Relaxed surfaces of YAgSn (P-62m)

Miller indices refer to the conventional cell with roughly a = 7.3 Å, c = 4.5 Å. A slab's termination, or an adsorbate's site, needn't be the most stable one. Unless it was free, the lattice is the bulk crystal's, which may come from another functional.

A (11-21) slab (12 Ag, 12 Sn and 12 Y atoms), relaxed in r2SCAN with the first 18 atoms held:
36
Lattice="8.6488 0 0 -0.8523 8.6067 0 0 0 25.3014" pbc="T T F"
Ag 3.544 3.912 10.502
Sn 5.482 6.051 10.522
Y 1.351 1.492 10.941
Ag 6.711 0.214 11.245
Ag -0.449 6.699 11.245
Y 6.833 3.47 11.739
Y 2.78 7.142 11.739
Sn 4.324 1.591 11.948
Sn 1.157 4.46 11.948
Sn 0 0 13.374
Ag 5.859 6.468 13.353
Y 3.666 4.047 13.792
Ag 2.718 0.648 14.097
Ag 0.377 2.769 14.097
Y 5.947 1.09 14.59
Y 0.499 6.025 14.59
Sn 6.639 4.147 14.8
Sn 3.472 7.015 14.8
Sn 3.185 3.516 7.622
Ag 1.367 1.509 7.959
Y 6.866 7.58 8.326
Ag 5.786 4.094 8.547
Ag 3.504 6.161 8.547
Y 4.483 0.994 8.873
Sn 7.44 1.916 8.926
Y 0.547 4.559 8.873
Sn 1.173 7.593 8.926
Sn 2.264 2.499 16.25
Ag 0.27 0.299 16.348
Y 6.031 6.657 16.624
Ag 4.924 3.053 16.756
Ag 2.553 5.201 16.756
Y 8.214 3.457 17.363
Y 2.631 8.515 17.363
Sn 6.429 0.891 17.791
Sn 0.253 6.486 17.791

A (20-21) slab (24 Ag, 24 Sn and 24 Y atoms), relaxed in r2SCAN with the first 34 atoms held:
72
Lattice="11.613 0 0 -4.7174 14.0313 0 0 0 25.722" pbc="T T F"
Sn 5.172 5.643 11.124
Sn 2.813 12.659 11.124
Y 8.248 5.012 11.176
Y 5.889 12.027 11.176
Ag 0.561 1.151 11.54
Ag -1.797 8.167 11.54
Sn 3.448 1.159 11.558
Ag 5.753 2.896 11.577
Y 2.442 4.152 11.558
Sn 1.089 8.175 11.558
Ag 3.394 9.912 11.577
Y 0.083 11.168 11.558
Y 8.908 1.329 11.941
Y 6.549 8.345 11.941
Sn -0.635 3.691 11.992
Sn -2.993 10.707 11.992
Ag 5.753 0.01 12.861
Ag 3.394 7.026 12.861
Sn 8.62 6.802 13.729
Sn 6.261 13.818 13.729
Y 0.083 6.171 13.781
Y -2.276 13.187 13.781
Ag 4.009 2.31 14.145
Ag 1.651 9.326 14.145
Sn 6.896 2.318 14.164
Ag 9.201 4.055 14.182
Y 5.889 5.311 14.164
Sn 4.537 9.334 14.164
Ag 6.842 11.071 14.182
Y 3.531 12.327 14.164
Y 0.743 2.488 14.546
Y -1.616 9.504 14.546
Sn 2.813 4.85 14.598
Sn 0.454 11.866 14.598
Ag 7.994 4.865 8.205
Sn -0.586 11.606 8.326
Sn 1.784 4.589 8.354
Y 4.718 3.789 8.777
Y 2.345 10.793 8.795
Sn -2.338 7.157 8.855
Y -3.314 10.126 8.943
Sn -4.662 13.972 8.892
Y -0.872 2.935 8.955
Ag 6.503 7.145 9.142
Ag 8.966 0.069 9.188
Ag 2.125 1.922 9.173
Sn 7.467 2.399 9.162
Ag -0.191 8.974 9.161
Sn 5.138 9.569 9.21
Y 5.435 0.094 9.441
Y 3.116 7.151 9.432
Ag -0.074 5.872 10.175
Ag -2.389 12.885 10.215
Ag 6.809 8.172 15.502
Ag 9.224 1.188 15.55
Y 5.975 0.269 16.291
Y 3.519 7.295 16.281
Sn 0.457 8.002 16.515
Ag -1.559 12.147 16.534
Sn 2.952 0.878 16.56
Ag 7.418 3.749 16.558
Ag 0.842 5.244 16.581
Ag 5.146 10.723 16.552
Y 9.206 6.548 16.78
Sn 7.988 10.398 16.832
Y 6.925 13.345 16.767
Sn 10.233 3.588 16.869
Y 1.987 10.651 16.911
Y 4.262 3.659 16.96
Sn 6.119 6.077 17.384
Sn 3.829 13.062 17.379
Ag 1.026 2.521 17.513

A (10-10) slab (6 Ag, 6 Sn and 6 Y atoms), relaxed in r2SCAN with the first 7 atoms held:
18
Lattice="4.4743 0 0 0 7.4015 0 0 0 26.5403" pbc="T T F"
Ag 2.237 0.912 10.901
Sn 0 0 12.48
Y 0 3.158 12.48
Ag 2.237 5.578 12.48
Ag 2.237 0.912 14.06
Sn 2.237 3.701 14.617
Y 0 5.823 15.215
Ag 2.237 4.784 7.86
Sn 2.237 0.137 8.064
Y 0 2.083 8.806
Y 0 5.952 9.706
Sn 2.237 3.68 10.37
Y 0 2.201 16.248
Sn 2.237 7.375 16.778
Ag 2.237 4.637 17.312
Ag 2.237 2.096 18.588
Y 0 6.89 18.793
Sn 0 3.845 19.043

A (10-11) slab (18 Ag, 18 Sn and 18 Y atoms), relaxed in r2SCAN with the first 20 atoms held:
54
Lattice="8.6488 0 0 2.3147 13.3794 0 0 0 26.3067" pbc="T T F"
Ag 7.42 5.589 11.319
Ag 4.253 12.279 11.319
Y 5.017 0.628 11.588
Y 1.85 7.318 11.588
Ag 8.245 0.818 12.223
Ag 5.078 7.508 12.223
Sn 6.639 3.143 12.542
Sn 3.472 9.833 12.542
Sn 2.315 1.096 13.153
Y 0.964 3.95 13.153
Sn 7.797 7.786 13.153
Y 6.445 10.639 13.153
Sn 3.472 5.738 13.765
Sn 8.954 12.428 13.765
Ag 4.253 3.022 14.084
Ag 9.734 9.712 14.084
Y 6.445 5.399 14.719
Y 3.278 12.089 14.719
Ag 9.734 6.685 14.988
Ag 6.567 13.375 14.988
Ag 5.46 4.606 8.18
Y 5.188 13.149 8.218
Y 8.24 6.426 8.272
Sn 4.481 2.15 8.692
Sn 9.857 8.889 8.702
Ag 2.838 6.581 8.888
Ag 8.383 13.22 8.928
Sn 2.431 13.198 9.314
Sn 5.491 6.96 9.439
Y 4.045 9.695 9.508
Y 7.488 2.688 9.572
Sn 1.213 4.577 10.001
Sn 6.654 11.266 10.003
Ag 2.041 1.916 10.389
Ag 7.584 8.659 10.431
Y 4.198 4.337 11.022
Y 9.629 10.985 11.028
Y 7.262 1.683 15.296
Y 4.164 8.404 15.257
Ag 1.736 1.808 15.901
Ag 7.36 8.514 15.899
Sn 8.949 4.172 16.323
Sn 5.847 10.86 16.287
Y 8.809 11.482 16.749
Y 3.177 5.193 16.784
Sn 4.401 2.33 16.871
Sn 1.555 8.672 16.994
Ag 6.341 4.171 17.417
Ag 3.262 10.772 17.382
Sn 0.192 0.075 17.647
Sn 5.567 6.912 17.58
Y 5.453 13.236 18.046
Ag 6.301 0.894 18.13
Y 8.419 6.55 18.08

A (11-20) slab (18 Ag, 18 Sn and 18 Y atoms), relaxed in r2SCAN with the first 24 atoms held:
54
Lattice="8.9487 0 0 0 12.8198 0 0 0 26.4023" pbc="T T F"
Y 0 2.735 11.351
Y 4.474 2.735 11.351
Y 0 10.085 11.351
Y 4.474 10.085 11.351
Ag 2.237 0 11.596
Ag 6.712 0 11.596
Ag 2.237 4.83 12.561
Ag 6.712 4.83 12.561
Ag 2.237 7.989 12.561
Ag 6.712 7.989 12.561
Sn 2.237 2.137 13.473
Sn 6.712 2.137 13.473
Sn 0 6.41 13.473
Sn 4.474 6.41 13.473
Sn 2.237 10.683 13.473
Sn 6.712 10.683 13.473
Y 0 0 14.016
Y 4.474 0 14.016
Y 0 3.675 15.052
Y 4.474 3.675 15.052
Y 0 9.144 15.052
Y 4.474 9.144 15.052
Ag 2.237 6.41 15.297
Ag 6.712 6.41 15.297
Y 0 3.411 7.929
Ag 1.403 6.41 7.902
Ag 7.546 6.41 7.902
Y 0 9.408 7.929
Sn 0 0 8.412
Ag 2.179 1.548 9.23
Ag 6.77 1.548 9.23
Ag 2.179 11.272 9.23
Ag 6.77 11.272 9.23
Sn 2.306 4.292 9.671
Sn 6.643 4.292 9.671
Sn 2.306 8.528 9.671
Sn 6.643 8.528 9.671
Sn 4.474 0 9.813
Y 4.474 6.41 10.32
Y 0 6.41 10.414
Ag 2.217 1.556 16.24
Ag 6.731 1.556 16.24
Ag 2.217 11.264 16.24
Ag 6.731 11.264 16.24
Sn 0 0 17.171
Sn 4.474 0 17.183
Sn 2.193 4.23 17.309
Sn 6.756 4.23 17.309
Sn 2.193 8.59 17.309
Sn 6.756 8.59 17.309
Y 4.474 6.41 17.43
Y 0 6.41 17.481
Y 4.474 2.695 18.455
Y 4.474 10.125 18.455

A (21-31) slab (15 Ag, 15 Sn and 15 Y atoms), relaxed in r2SCAN with the first 17 atoms held:
45
Lattice="8.6488 0 0 1.4624 11.5205 0 0 0 25.6396" pbc="T T F"
Y 8.295 10.388 11.315
Y 3.666 0.982 11.598
Sn 6.639 1.993 11.556
Sn 4.629 6.363 11.911
Ag 5.006 9.225 11.926
Sn 2.62 10.734 12.266
Ag 2.692 4.286 12.421
Ag 7.348 7.17 12.451
Y 1.927 7.721 12.82
Y 0.499 2.049 13.445
Y 5.981 4.163 13.729
Sn 8.954 5.174 13.686
Sn 6.944 9.545 14.041
Ag 5.859 0.886 14.057
Sn 3.472 2.395 14.396
Ag 5.006 7.467 14.551
Ag 9.662 10.352 14.582
Sn 8.583 0.046 7.6
Sn 6.552 4.487 7.901
Ag 8.744 2.779 8.057
Ag 8.308 9.688 8.433
Ag 2.502 0.685 8.532
Y 5.861 1.489 8.54
Y 6.064 7.151 9.259
Sn 5.753 10.259 9.277
Y 2.76 9.413 9.449
Sn 2.453 3.221 9.621
Ag 2.623 6.011 10.031
Sn 8.985 7.526 10.049
Ag 5.113 4.065 10.317
Ag 0.333 1.065 10.373
Y 8.324 4.519 10.573
Y 4.229 10.839 14.915
Y 2.903 5.244 15.459
Y 8.195 7.344 15.82
Sn 2.533 8.268 15.932
Ag 8.056 3.985 16.056
Sn 7.732 1.244 16.2
Ag 1.785 1.814 16.573
Sn 5.762 5.489 16.783
Ag 7.415 10.439 16.86
Y 5.036 2.366 17.042
Y 5.244 8.522 17.458
Y 1.84 10.553 17.778
Sn 4.791 11.479 18.088

A (30-31) slab (36 Ag, 36 Sn and 36 Y atoms), relaxed in r2SCAN:
108
Lattice="7.4015 0 0 0 29.7499 0 0 0 26.8685" pbc="T T F"
Sn 7.299 0.073 7.505
Y 4.286 29.664 7.754
Sn 7.38 11.862 8.336
Ag 2.74 12.13 8.298
Sn 3.625 7.042 8.424
Sn 3.704 26.737 8.447
Ag 6.463 27.319 8.38
Y 5.401 9.55 8.489
Sn 7.307 21.954 8.464
Y 1.643 24.482 8.539
Ag 1.659 1.812 8.834
Y 1.663 9.276 9.143
Ag 5.357 16.962 9.078
Y 5.356 24.194 9.184
Ag 6.266 6.64 9.328
Sn 3.622 19.015 9.415
Ag 2.537 21.616 9.354
Sn 7.355 4.009 9.494
Y 4.214 4.165 9.509
Y 0.524 19.062 9.537
Y 1.551 28.597 9.939
Ag 6.464 1.31 10.005
Y 5.428 13.647 10.039
Ag 2.79 16.435 10.141
Sn 0.101 15.961 10.357
Sn 3.75 1.139 10.515
Ag 1.801 6.062 10.463
Ag 5.486 20.973 10.501
Sn 3.801 11.011 10.621
Sn 0.022 25.916 10.636
Y 1.582 13.282 10.871
Ag 6.629 10.837 11
Y 5.242 28.176 11.017
Ag 2.86 25.779 11.091
Y 4.241 8.037 11.525
Sn 0.023 8.087 11.484
Sn 3.7 23.019 11.513
Y 0.515 22.946 11.581
Y 1.555 2.919 11.971
Ag 6.553 5.326 11.999
Y 5.269 17.798 11.965
Ag 2.833 20.216 11.989
Sn 0.043 0.182 12.448
Sn 3.722 5.135 12.436
Sn 3.746 15.019 12.365
Ag 1.865 10.074 12.513
Sn 0.002 20.03 12.461
Ag 5.562 24.958 12.57
Y 5.311 2.476 12.878
Ag 6.536 14.865 12.862
Y 1.549 17.331 12.868
Ag 2.816 29.672 12.953
Sn 0.057 12.14 13.355
Y 4.315 12.095 13.437
Y 0.614 27.005 13.431
Sn 3.758 26.961 13.513
Ag 6.517 9.429 13.916
Y 1.611 6.875 13.991
Y 5.25 21.769 14
Ag 2.835 24.236 14.006
Ag 1.861 14.143 14.298
Sn 0.021 4.215 14.432
Sn 3.744 9.169 14.421
Sn 3.702 19.07 14.407
Ag 5.566 29.026 14.355
Sn 0.045 24.082 14.504
Ag 2.852 4.025 14.869
Y 5.256 6.432 14.898
Ag 6.533 18.885 14.88
Y 1.568 21.303 14.903
Y 0.54 1.313 15.343
Y 4.216 16.154 15.287
Sn 3.724 1.263 15.384
Sn 7.401 16.082 15.356
Ag 6.56 13.321 15.777
Y 1.542 10.924 15.852
Ag 2.928 28.263 15.868
Y 5.283 25.819 15.997
Sn 3.723 13.184 16.232
Sn 0.101 28.09 16.248
Ag 5.502 3.288 16.406
Sn 0.049 8.211 16.353
Ag 1.785 18.127 16.368
Sn 3.802 23.14 16.511
Ag 6.491 22.666 16.728
Y 1.727 25.454 16.829
Ag 2.763 8.041 16.864
Y 5.251 10.504 16.929
Y 4.225 20.039 17.331
Y 0.513 5.186 17.359
Sn 3.654 5.342 17.375
Ag 2.565 2.711 17.541
Ag 6.237 17.484 17.514
Sn 7.323 20.085 17.453
Y 5.364 0.075 17.726
Y 1.656 14.906 17.685
Ag 1.657 22.139 17.791
Ag 5.359 7.539 18.034
Y 5.344 14.619 18.329
Sn 7.326 2.308 18.444
Sn 0.003 12.363 18.422
Sn 3.606 17.146 18.405
Y 1.701 29.551 18.38
Ag 2.762 11.781 18.488
Sn 3.679 27.238 18.532
Ag 6.44 26.971 18.571
Y 0.585 9.436 19.114
Sn 3.598 9.277 19.363
